Relaxed structures: Fm-3m Cu(111) on P63/mcm Ta5N6(0001)

4 cells of Cu(111) on 1 of Ta5N6(0001), with [01-1] along [11-20]; the film is strained by +2.5% and +2.5% in the plane and −1.7% along its normal. The learned potential PET-MAD placed the film on the substrate, for up to three pairs of terminations. DFT then relaxed up to 6 Å on each side of the interface, with the rest of the substrate held and the rest of the film rigid, and the same atoms of each slab alone.

The slab of P63/mcm Ta5N6(0001) alone (18 N and 15 Ta atoms), relaxed in r2SCAN+rVV10:
33
Lattice="5.175 0 0 -2.5875 4.4817 0 0 0 28" pbc="T T F"
Ta 2.588 1.488 6.538
N 1.747 2.931 7.445
N 1.764 0.04 7.453
N 4.256 1.503 7.45
Ta 0.806 1.477 8.801
Ta -1.711 3.041 8.802
Ta 0.904 4.438 8.802
N 1.746 0.013 10.121
N 4.288 1.503 10.122
N 1.727 2.959 10.122
Ta 2.589 1.491 11.389
Ta -0.003 2.984 11.374
N 3.413 0 12.666
N 0.881 1.526 12.666
N -1.706 2.956 12.666
Ta 1.676 0 14.004
Ta -0.838 1.451 14.004
Ta 1.75 3.03 14.004
N 3.413 0 15.342
N 0.881 1.526 15.342
N -1.706 2.956 15.342
Ta 2.585 1.496 16.624
Ta -0.001 2.985 16.586
N 1.759 0.019 17.849
N 4.28 1.516 17.849
N 1.725 2.955 17.848
Ta 0.797 1.477 19.183
Ta -1.71 3.057 19.183
Ta 0.914 4.437 19.183
N 1.761 0.033 20.521
N 4.27 1.512 20.523
N 1.733 2.947 20.524
Ta 2.588 1.498 21.435

The strained slab of Fm-3m Cu(111) alone (24 Cu atoms), relaxed in r2SCAN+rVV10:
24
Lattice="5.175 0 0 -2.5875 4.4817 0 0 0 23.04" pbc="T T F"
Cu 1.218 2.117 6.509
Cu 3.806 2.117 6.509
Cu -0.075 4.358 6.509
Cu 2.512 4.358 6.509
Cu 1.219 0.623 8.495
Cu 3.806 0.623 8.495
Cu -0.075 2.864 8.495
Cu 2.513 2.864 8.495
Cu -0.059 1.362 10.506
Cu 2.529 1.362 10.506
Cu -1.352 3.603 10.506
Cu 1.235 3.603 10.506
Cu 1.24 2.108 12.519
Cu 3.828 2.108 12.519
Cu -0.054 4.348 12.519
Cu 2.534 4.348 12.519
Cu 1.244 0.607 14.521
Cu 3.832 0.607 14.521
Cu -0.05 2.847 14.521
Cu 2.538 2.847 14.521
Cu -0.05 1.355 16.51
Cu 2.538 1.355 16.51
Cu -1.344 3.595 16.51
Cu 1.244 3.595 16.51
